Relaxed crystal structures

SrO (Fm-3m), relaxed in PBE:
{"group": "Fm-3m", "cell": {"a": 5.195}, "sites": [["Sr", "4a", 0, 0, 0], ["O", "4b", 0.5, 0.5, 0.5]]}

Sr2TiO4 (I4/mmm), relaxed in PBE:
{"group": "I4/mmm", "cell": {"a": 3.92, "c": 12.652}, "sites": [["Sr", "4e", 0, 0, 0.3547], ["Ti", "2a", 0, 0, 0], ["O", "4c", 0, 0.5, 0], ["O", "4e", 0, 0, 0.1582]]}

Sr3Ti2O7 (I4/mmm), relaxed in PBE:
{"group": "I4/mmm", "cell": {"a": 3.933, "c": 20.466}, "sites": [["Sr", "2b", 0, 0, 0.5], ["Sr", "4e", 0, 0, 0.3157], ["Ti", "4e", 0, 0, 0.0978], ["O", "2a", 0, 0, 0], ["O", "8g", 0, 0.5, 0.0964], ["O", "4e", 0, 0, 0.1938]]}

Sr3V2O7 (I4/mmm), relaxed in PBE:
{"group": "I4/mmm", "cell": {"a": 3.839, "c": 20.459}, "sites": [["Sr", "2b", 0, 0, 0.5], ["Sr", "4e", 0, 0, 0.3151], ["V", "4e", 0, 0, 0.0955], ["O", "2a", 0, 0, 0], ["O", "8g", 0, 0.5, 0.0953], ["O", "4e", 0, 0, 0.1927]]}

Sr3Mn2O7 (I4/mmm), relaxed in PBE:
{"group": "I4/mmm", "cell": {"a": 3.815, "c": 20.227}, "sites": [["Sr", "2b", 0, 0, 0.5], ["Sr", "4e", 0, 0, 0.3167], ["Mn", "4e", 0, 0, 0.0966], ["O", "2a", 0, 0, 0], ["O", "8g", 0, 0.5, 0.0958], ["O", "4e", 0, 0, 0.1916]]}

Sr3Mn2O7 (I4/mmm), no spin, relaxed in PBE:
{"group": "I4/mmm", "cell": {"a": 3.722, "c": 20.817}, "sites": [["Sr", "2b", 0, 0, 0.5], ["Sr", "4e", 0, 0, 0.3144], ["Mn", "4e", 0, 0, 0.0969], ["O", "2a", 0, 0, 0], ["O", "8g", 0, 0.5, 0.0964], ["O", "4e", 0, 0, 0.1929]]}

Sr3Ge2O7 (I4/mmm), relaxed in PBE:
{"group": "I4/mmm", "cell": {"a": 3.878, "c": 20.091}, "sites": [["Sr", "2b", 0, 0, 0.5], ["Sr", "4e", 0, 0, 0.3164], ["Ge", "4e", 0, 0, 0.0966], ["O", "2a", 0, 0, 0], ["O", "8g", 0, 0.5, 0.0952], ["O", "4e", 0, 0, 0.1914]]}

Sr3Mo2O7 (I4/mmm), relaxed in PBE:
{"group": "I4/mmm", "cell": {"a": 3.994, "c": 20.583}, "sites": [["Sr", "2b", 0, 0, 0.5], ["Sr", "4e", 0, 0, 0.3146], ["Mo", "4e", 0, 0, 0.0963], ["O", "2a", 0, 0, 0], ["O", "8g", 0, 0.5, 0.0963], ["O", "4e", 0, 0, 0.1961]]}

Sr3Hf2O7 (I4/mmm), no spin, relaxed in PBE:
{"group": "I4/mmm", "cell": {"a": 4.142, "c": 21.032}, "sites": [["Sr", "2b", 0, 0, 0.5], ["Sr", "4e", 0, 0, 0.3133], ["Hf", "4e", 0, 0, 0.0998], ["O", "2a", 0, 0, 0], ["O", "8g", 0, 0.5, 0.0982], ["O", "4e", 0, 0, 0.1989]]}

Sr3Cr2O7 (I4/mmm), relaxed in PBE:
{"group": "I4/mmm", "cell": {"a": 3.811, "c": 20.42}, "sites": [["Sr", "2b", 0, 0, 0.5], ["Sr", "4e", 0, 0, 0.3154], ["Cr", "4e", 0, 0, 0.096], ["O", "2a", 0, 0, 0], ["O", "8g", 0, 0.5, 0.0956], ["O", "4e", 0, 0, 0.1922]]}

SrBeO2 (I-42d), relaxed in PBE:
{"group": "I-42d", "cell": {"a": 5.237, "c": 6.734}, "sites": [["Be", "4a", 0, 0, 0], ["Sr", "4b", 0, 0, 0.5], ["O", "8d", 0.1271, 0.25, 0.125]]}

Sr3Si2O7 (I4/mmm), relaxed in PBE:
{"group": "I4/mmm", "cell": {"a": 3.723, "c": 19.693}, "sites": [["Sr", "2b", 0, 0, 0.5], ["Sr", "4e", 0, 0, 0.3167], ["Si", "4e", 0, 0, 0.0939], ["O", "2a", 0, 0, 0], ["O", "8g", 0, 0.5, 0.0932], ["O", "4e", 0, 0, 0.1854]]}

Sr4Ta2O9 (P-3m1), relaxed in PBE:
{"group": "P-3m1", "cell": {"a": 5.822, "c": 8.006}, "sites": [["Sr", "1a", 0, 0, 0], ["Sr", "2d", "1/3", "2/3", 0.7512], ["Sr", "1b", 0, 0, 0.5], ["Ta", "2d", "1/3", "2/3", 0.1692], ["O", "3e", 0.5, 0, 0], ["O", "6i", 0.1699, 0.8301, 0.2851]]}

Ba3SrTa2O9 (P-3m1), no spin, relaxed in PBE:
{"group": "P-3m1", "cell": {"a": 5.989, "c": 7.721}, "sites": [["Ba", "1a", 0, 0, 0], ["Ba", "2d", "1/3", "2/3", 0.7041], ["Sr", "1b", 0, 0, 0.5], ["Ta", "2d", "1/3", "2/3", 0.1667], ["O", "3e", 0.5, 0, 0], ["O", "6i", 0.1768, 0.8232, 0.2969]]}

SrFeO2 (P4/mmm), relaxed in PBE:
{"group": "P4/mmm", "cell": {"a": 3.902, "c": 3.533}, "sites": [["Sr", "1d", 0.5, 0.5, 0.5], ["Fe", "1a", 0, 0, 0], ["O", "2f", 0, 0.5, 0]]}

Sr4V3O9 (Immm), relaxed in PBE:
{"group": "Immm", "cell": {"a": 3.83, "b": 3.872, "c": 28.363}, "sites": [["Sr", "4i", 0, 0, 0.4281], ["Sr", "4i", 0, 0, 0.2971], ["V", "2a", 0, 0, 0], ["V", "4i", 0, 0, 0.1398], ["O", "2d", 0.5, 0, 0.5], ["O", "4i", 0, 0, 0.0651], ["O", "4i", 0, 0, 0.2091], ["O", "4j", 0.5, 0, 0.137], ["O", "4j", 0.5, 0, 0.3625]]}
